Relaxed structures: KGaF4

Films of KGaF4 with (100) faces were cut to different thicknesses. Each has the bulk's composition, and bare surfaces. Indices refer to the conventional cell of the ordered crystal (I-4m2). The in-plane lattice was held at the bulk's, and all atoms relaxed.

The (100) surface of KGaF4 (I-4m2), 3.7 Å film, relaxed in PBEsol (GPAW) (doubtful: the pseudopotential, basis or grid may have caused an error):
6
Lattice="7.4417 0 0 0 3.4507 0 0 0 16.1949" pbc="T T F"
F 3.721 1.006 6.916
K 0 1.006 8.097
F 1.852 2.731 8.097
Ga 3.721 2.735 8.097
F 5.59 2.731 8.097
F 3.721 1.006 9.279

The (100) surface of KGaF4 (I-4m2), 7.4 Å film, relaxed in PBEsol (GPAW) (doubtful: the pseudopotential, basis or grid may have caused an error):
12
Lattice="7.4417 0 0 0 3.4507 0 0 0 19.9157" pbc="T T F"
F 3.721 1.231 6.759
F 1.871 2.786 7.669
F 5.571 2.786 7.669
Ga 3.721 2.991 7.706
K 0 1.014 8.267
F 3.721 0.407 9.364
F 0 2.132 10.552
K 3.721 2.739 11.649
F 1.85 1.061 12.247
F 5.591 1.061 12.247
Ga 0 1.265 12.209
F 0 2.957 13.157

The (100) surface of KGaF4 (I-4m2), 11.2 Å film, relaxed in PBEsol (GPAW) (doubtful: the pseudopotential, basis or grid may have caused an error):
18
Lattice="7.4417 0 0 0 3.4507 0 0 0 23.6366" pbc="T T F"
F 3.721 1.232 6.806
F 1.863 2.861 7.533
F 5.579 2.861 7.533
Ga 3.721 2.972 7.692
K 0 1.105 8.113
F 3.721 0.033 9.467
F 0 2.718 10.243
F 1.614 0.905 11.818
F 5.828 0.905 11.818
Ga 0 1.775 11.818
K 3.721 2.496 11.818
F 0 2.718 13.394
F 3.721 0.033 14.169
K 0 1.105 15.524
Ga 3.721 2.972 15.944
F 1.863 2.861 16.103
F 5.579 2.861 16.103
F 3.721 1.232 16.831

The (100) surface of KGaF4 (I-4m2), 14.9 Å film, relaxed in PBEsol (GPAW) (doubtful: the pseudopotential, basis or grid may have caused an error):
24
Lattice="7.4417 0 0 0 3.4507 0 0 0 27.3574" pbc="T T F"
F 3.721 1.07 6.747
F 1.858 2.817 7.42
F 5.584 2.817 7.42
Ga 3.721 2.792 7.611
K 0 1.092 8.023
F 3.721 2.662 9.44
F 0 2.882 10.204
Ga 0 1.864 11.734
F 1.655 1.085 11.763
F 5.787 1.085 11.763
K 3.721 2.847 11.933
F 0 2.867 13.281
F 3.721 1.142 14.077
K 0 1.121 15.424
Ga 3.721 0.139 15.623
F 2.066 2.81 15.595
F 5.376 2.81 15.595
F 3.721 1.157 17.153
F 0 0.937 17.917
K 3.721 2.818 19.334
Ga 0 1.067 19.747
F 1.863 1.092 19.938
F 5.579 1.092 19.938
F 0 2.795 20.61
